Relaxed structures: I41/a ZrGeO4(001) on P-421m AgYTe2(001)

2 cells of ZrGeO4(001) on 1 of AgYTe2(001), with [1-10] along [100]; the film is strained by +3.5% and +3.5% in the plane and −2.7% along its normal. The learned potential PET-MAD placed the film on the substrate, for up to three pairs of terminations. DFT then relaxed up to 6 Å on each side of the interface, with the rest of the substrate held and the rest of the film rigid, and the same atoms of each slab alone.

The interface (10 Ag, 14 Ge, 56 O, 20 Te, 10 Y and 14 Zr atoms), relaxed in r2SCAN+rVV10:
124
Lattice="7.1244 0 0 0 7.1244 0 0 0 53.76" pbc="T T F"
Te 2.019 1.553 6.819
Te 5.11 5.587 6.818
Y 7.122 3.567 7.678
Ag 0.001 0.004 8.18
Ag 3.559 3.57 8.172
Y 3.564 0.001 8.983
Te 5.609 2.054 9.648
Te 1.514 5.077 9.649
Te 2.12 1.442 11.515
Te 5.004 5.682 11.515
Y 0 3.562 11.902
Ag 0 0 12.839
Ag 3.562 3.562 12.839
Y 3.562 0 13.776
Te 5.682 2.12 14.163
Te 1.442 5.004 14.163
Te 2.12 1.442 16.149
Te 5.004 5.682 16.149
Y 0 3.562 16.535
Ag 0 0 17.473
Ag 3.562 3.562 17.473
Y 3.562 0 18.41
Te 5.682 2.12 18.797
Te 1.442 5.004 18.797
Te 2.12 1.442 20.782
Te 5.004 5.682 20.782
Y 0 3.562 21.169
Ag 0 0 22.106
Ag 3.562 3.562 22.106
Y 3.562 0 23.044
Te 5.66 2.12 23.4
Te 1.464 5.004 23.401
Te 2.077 1.347 25.457
Te 5.048 5.774 25.456
Y 0 3.56 25.671
Ag 3.562 3.561 26.421
Ag 0 7.123 26.818
Te 5.567 2.211 27.839
Te 1.555 4.909 27.839
Y 3.563 7.12 27.969
O 3.258 1.393 29.764
O 3.866 5.72 29.763
O 0.236 1.944 30.023
O 6.887 5.169 30.022
Ge 1.813 1.721 30.715
Ge 5.311 5.391 30.715
Zr 5.448 1.835 30.787
Zr 1.676 5.277 30.787
O 2.155 3.342 31.477
O 4.968 3.771 31.477
O 1.459 0.139 31.552
O 5.664 6.974 31.552
O 3.859 1.554 32.44
O 3.263 5.558 32.441
O 6.76 2.024 32.529
O 0.363 5.088 32.528
Zr 3.562 3.556 33.279
Ge 3.562 7.119 33.278
Zr 7.124 7.118 33.296
Ge -0.001 3.556 33.358
O 2.02 0.353 34.136
O 1.56 3.177 34.139
O 5.563 3.935 34.139
O 5.103 6.758 34.136
O 6.876 1.395 35.02
O 3.809 2.153 35.017
O 3.313 4.957 35.02
O 0.247 5.715 35.017
Zr 1.782 1.775 35.87
Ge 5.342 1.775 35.87
Ge 1.78 5.337 35.87
Zr 5.344 5.338 35.87
O 4.957 0.243 36.72
O 5.719 3.308 36.722
O 1.395 3.805 36.72
O 2.157 6.87 36.722
O 0.374 1.527 37.584
O 3.179 2.024 37.586
O 3.936 5.089 37.584
O 6.741 5.587 37.586
Zr -0.001 3.556 38.437
Ge 3.561 3.557 38.439
Zr 3.562 7.118 38.437
Ge 7.123 7.119 38.439
O 5.59 0.373 39.29
O 5.094 3.176 39.287
O 2.028 3.935 39.29
O 1.532 6.738 39.287
O 3.313 1.395 40.155
O 0.247 2.153 40.152
O 6.876 4.957 40.155
O 3.809 5.715 40.152
Ge 1.78 1.775 41.005
Zr 5.344 1.775 41.005
Zr 1.782 5.338 41.005
Ge 5.342 5.337 41.005
O 1.395 0.243 41.855
O 2.157 3.308 41.857
O 4.957 3.805 41.855
O 5.719 6.87 41.857
O 3.936 1.547 42.749
O 6.745 2.002 42.748
O 0.373 5.109 42.749
O 3.183 5.564 42.748
Zr 3.56 3.557 43.589
Ge 7.122 3.556 43.575
Ge 3.56 7.118 43.575
Zr 7.123 7.119 43.589
O 1.994 0.364 44.362
O 1.562 3.182 44.361
O 5.556 3.926 44.362
O 5.125 6.745 44.361
O 6.911 1.488 45.4
O 3.773 2.058 45.398
O 3.349 5.05 45.4
O 0.211 5.621 45.398
Zr 1.779 1.775 46.056
Zr 5.342 5.337 46.056
Ge 5.341 1.775 46.293
Ge 1.779 5.337 46.293
O 5.196 0.122 46.974
O 5.488 3.426 46.974
O 1.634 3.685 46.974
O 1.926 6.988 46.974

The strained slab of I41/a ZrGeO4(001) alone (14 Ge, 56 O and 14 Zr atoms), relaxed in r2SCAN+rVV10:
84
Lattice="7.1244 0 0 0 7.1244 0 0 0 30.24" pbc="T T F"
O 3.43 1.628 6.585
O 0.126 1.918 6.586
O 6.992 5.191 6.585
O 3.688 5.48 6.585
Ge 1.778 1.774 7.267
Ge 5.34 5.336 7.267
Zr 5.34 1.773 7.493
Zr 1.778 5.335 7.493
O 1.494 0.206 8.159
O 2.062 3.341 8.159
O 5.056 3.768 8.159
O 5.624 6.903 8.159
O 3.932 1.558 9.195
O 6.748 1.988 9.195
O 0.37 5.12 9.195
O 3.185 5.55 9.196
Zr 3.56 3.554 9.968
Ge 7.122 3.554 9.983
Ge 3.56 7.116 9.983
Zr 7.122 7.116 9.968
O 2.007 0.366 10.809
O 1.55 3.179 10.808
O 5.57 3.928 10.808
O 5.112 6.741 10.808
O 6.874 1.392 11.703
O 3.808 2.151 11.7
O 3.312 4.954 11.703
O 0.246 5.713 11.7
Zr 1.78 1.773 12.554
Ge 5.341 1.772 12.553
Ge 1.778 5.335 12.553
Zr 5.342 5.335 12.554
O 4.956 0.24 13.404
O 5.718 3.306 13.405
O 1.394 3.803 13.404
O 2.155 6.868 13.405
O 0.372 1.524 14.267
O 3.178 2.022 14.269
O 3.935 5.087 14.267
O 6.74 5.584 14.269
Ge 3.559 3.555 15.122
Zr 7.122 3.554 15.12
Zr 3.56 7.116 15.12
Ge 7.122 7.117 15.122
O 5.589 0.37 15.973
O 5.093 3.173 15.97
O 2.027 3.933 15.973
O 1.531 6.736 15.97
O 3.312 1.392 16.838
O 0.246 2.151 16.835
O 6.874 4.954 16.838
O 3.808 5.713 16.835
Ge 1.778 1.772 17.688
Zr 5.342 1.773 17.688
Zr 1.78 5.335 17.688
Ge 5.341 5.335 17.688
O 1.394 0.24 18.538
O 2.155 3.306 18.54
O 4.956 3.803 18.538
O 5.718 6.868 18.54
O 3.934 1.545 19.432
O 6.744 2 19.431
O 0.372 5.107 19.432
O 3.182 5.562 19.431
Zr 3.559 3.554 20.272
Ge 7.121 3.554 20.258
Ge 3.558 7.116 20.258
Zr 7.121 7.117 20.272
O 1.993 0.361 21.045
O 1.561 3.18 21.044
O 5.555 3.924 21.045
O 5.123 6.742 21.044
O 6.91 1.485 22.083
O 3.772 2.056 22.081
O 3.347 5.047 22.083
O 0.21 5.618 22.081
Zr 1.778 1.773 22.739
Zr 5.34 5.335 22.739
Ge 5.34 1.772 22.976
Ge 1.778 5.334 22.976
O 5.195 0.12 23.658
O 5.487 3.423 23.657
O 1.633 3.682 23.658
O 1.925 6.985 23.657
